Relaxed structures from a DFT study of a 6-layer stack of InSe in AbbA BccB AbbA BccB AbbA BccB stacking; sites lettered from the bottom, anions in capitals

They can include metastable forms, forms that only their symmetry keeps from distorting, and reference structures, such as a clean host or a free molecule. Many lattices were held, and may come from another functional.

A free-standing sheet (12 In and 12 Se atoms), relaxed in r2SCAN+rVV10:
24
Lattice="3.4685 -2.0026 0 3.4685 2.0026 0 0 0 63" pbc="T T F"
Se 0 0 7.668
In 2.312 0 8.948
In 2.312 0 11.736
Se 0 0 13.015
Se 2.312 0 16.137
In 4.625 0 17.415
In 4.625 0 20.203
Se 2.312 0 21.482
Se 0 0 24.598
In 2.312 0 25.877
In 2.312 0 28.664
Se 0 0 29.944
Se 2.312 0 33.057
In 4.625 0 34.336
In 4.625 0 37.123
Se 2.312 0 38.402
Se 0 0 41.517
In 2.312 0 42.796
In 2.312 0 45.584
Se 0 0 46.863
Se 2.312 0 49.986
In 4.625 0 51.265
In 4.625 0 54.052
Se 2.312 0 55.332

A free-standing sheet (12 In and 12 Se atoms), relaxed in rev-vdW-DF2:
24
Lattice="3.4942 -2.0174 0 3.4942 2.0174 0 0 0 63" pbc="T T F"
Se 0 0 7.763
In 2.329 0 9.062
In 2.329 0 11.866
Se 0 0 13.168
Se 2.329 0 16.181
In 4.659 0 17.481
In 4.659 0 20.285
Se 2.329 0 21.585
Se 0 0 24.591
In 2.329 0 25.893
In 2.329 0 28.697
Se 0 0 29.998
Se 2.329 0 33.002
In 4.659 0 34.302
In 4.659 0 37.106
Se 2.329 0 38.406
Se 0 0 41.412
In 2.329 0 42.714
In 2.329 0 45.519
Se 0 0 46.82
Se 2.329 0 49.835
In 4.659 0 51.135
In 4.659 0 53.939
Se 2.329 0 55.238

A free-standing sheet (12 In and 12 Se atoms), relaxed in optB86b-vdW:
24
Lattice="3.4831 -2.011 0 3.4831 2.011 0 0 0 63" pbc="T T F"
Se 0 0 7.751
In 2.322 0 9.055
In 2.322 0 11.853
Se 0 0 13.16
Se 2.322 0 16.172
In 4.644 0 17.477
In 4.644 0 20.275
Se 2.322 0 21.58
Se 0 0 24.587
In 2.322 0 25.893
In 2.322 0 28.692
Se 0 0 29.998
Se 2.322 0 33.003
In 4.644 0 34.307
In 4.644 0 37.106
Se 2.322 0 38.411
Se 0 0 41.418
In 2.322 0 42.724
In 2.322 0 45.523
Se 0 0 46.829
Se 2.322 0 49.843
In 4.644 0 51.148
In 4.644 0 53.946
Se 2.322 0 55.251

A free-standing sheet (12 In and 12 Se atoms), relaxed in LDA:
24
Lattice="3.422 -1.9757 0 3.422 1.9757 0 0 0 62" pbc="T T F"
Se 0 0 7.901
In 2.281 0 9.183
In 2.281 0 11.925
Se 0 0 13.212
Se 2.281 0 16.074
In 4.563 0 17.359
In 4.563 0 20.102
Se 2.281 0 21.387
Se 0 0 24.25
In 2.281 0 25.536
In 2.281 0 28.28
Se 0 0 29.566
Se 2.281 0 32.434
In 4.563 0 33.72
In 4.563 0 36.463
Se 2.281 0 37.748
Se 0 0 40.611
In 2.281 0 41.897
In 2.281 0 44.64
Se 0 0 45.926
Se 2.281 0 48.79
In 4.563 0 50.076
In 4.563 0 52.818
Se 2.281 0 54.1
